Relaxed structures: P63/mmc Re(0001) on Pnma SnSe(100)

6 cells of Re(0001) on 2 of SnSe(100), with [1-100] along [001]; the film is strained by −0.4% and −3.3% in the plane and +1.1% along its normal. The learned potential PET-MAD placed the film on the substrate, for up to three pairs of terminations. DFT then relaxed up to 6 Å on each side of the interface, with the rest of the substrate held and the rest of the film rigid, and the same atoms of each slab alone.

The interface (Re36Se16Sn16), relaxed in r2SCAN+rVV10:
68
Lattice="0 4.6081 0 -8.2244 0 0 0 0 48" pbc="T T F"
Sn -5.156 4.126 7.061
Sn -1.044 4.126 7.061
Se -7.212 2.27 7.366
Se -3.1 2.27 7.366
Se -5.158 4.575 9.763
Se -1.046 4.575 9.763
Sn -7.215 1.81 10.066
Sn -3.103 1.81 10.066
Sn -5.14 2.869 12.825
Sn -1.028 2.869 12.825
Se -7.196 0.089 13.161
Se -3.084 0.089 13.161
Se -5.14 2.393 15.55
Se -1.028 2.393 15.55
Sn -7.196 0.565 15.886
Sn -3.084 0.565 15.886
Sn -5.14 4.043 18.568
Sn -1.028 4.043 18.568
Se -7.196 2.216 18.904
Se -3.084 2.216 18.904
Se -5.14 4.519 21.293
Se -1.028 4.519 21.293
Sn -7.196 1.739 21.628
Sn -3.084 1.739 21.628
Sn -5.147 3.201 24.059
Sn -1.021 3.227 24.121
Se -7.191 0.342 24.503
Se -3.114 0.283 24.595
Sn -4.625 2.651 27.314
Sn -0.461 3.069 27.341
Se -6.355 0.291 27.794
Se -2.216 0.827 27.79
Re -3.584 1.764 29.815
Re -0.855 1.751 29.847
Re -6.329 1.723 29.89
Re -4.979 4.047 29.884
Re -2.224 4.042 29.918
Re -7.688 4.055 29.892
Re -7.701 0.997 32.031
Re -4.96 1.003 32.004
Re -2.217 0.976 31.989
Re -6.327 3.318 32.01
Re -0.845 3.282 32.036
Re -3.593 3.28 32.051
Re -6.329 1.722 34.342
Re -7.702 4.023 34.349
Re -4.957 4.029 34.345
Re -2.218 4.029 34.338
Re -3.59 1.722 34.36
Re -0.849 1.721 34.353
Re -7.701 0.982 36.546
Re -4.959 0.982 36.546
Re -2.218 0.982 36.546
Re -6.33 3.286 36.546
Re -3.588 3.286 36.546
Re -0.847 3.286 36.546
Re -6.33 1.738 38.813
Re -3.588 1.738 38.813
Re -0.847 1.738 38.813
Re -7.7 4.042 38.813
Re -4.959 4.042 38.813
Re -2.217 4.042 38.813
Re -7.7 0.984 40.977
Re -4.959 0.984 40.977
Re -2.217 0.984 40.977
Re -6.33 3.288 40.977
Re -3.588 3.288 40.977
Re -0.847 3.288 40.977

The strained slab of P63/mmc Re(0001) alone (Re36), relaxed in r2SCAN+rVV10:
36
Lattice="0 4.6081 0 -8.2244 0 0 0 0 25.6" pbc="T T F"
Re -6.35 1.716 7.27
Re -3.609 1.716 7.27
Re -0.868 1.716 7.27
Re -7.721 4.02 7.27
Re -4.98 4.02 7.27
Re -2.238 4.02 7.27
Re -7.721 0.957 9.398
Re -4.98 0.957 9.398
Re -2.238 0.957 9.398
Re -6.351 3.261 9.398
Re -3.609 3.261 9.398
Re -0.868 3.261 9.398
Re -6.351 1.723 11.721
Re -3.609 1.723 11.721
Re -0.868 1.723 11.721
Re -7.721 4.027 11.721
Re -4.98 4.027 11.721
Re -2.238 4.027 11.721
Re -7.721 0.995 13.924
Re -4.98 0.995 13.924
Re -2.238 0.995 13.924
Re -6.351 3.299 13.924
Re -3.609 3.299 13.924
Re -0.868 3.299 13.924
Re -6.35 1.751 16.191
Re -3.609 1.751 16.191
Re -0.867 1.751 16.191
Re -7.721 4.055 16.191
Re -4.979 4.055 16.191
Re -2.238 4.055 16.191
Re -7.721 0.997 18.355
Re -4.979 0.997 18.355
Re -2.238 0.997 18.355
Re -6.35 3.302 18.355
Re -3.609 3.302 18.355
Re -0.867 3.302 18.355
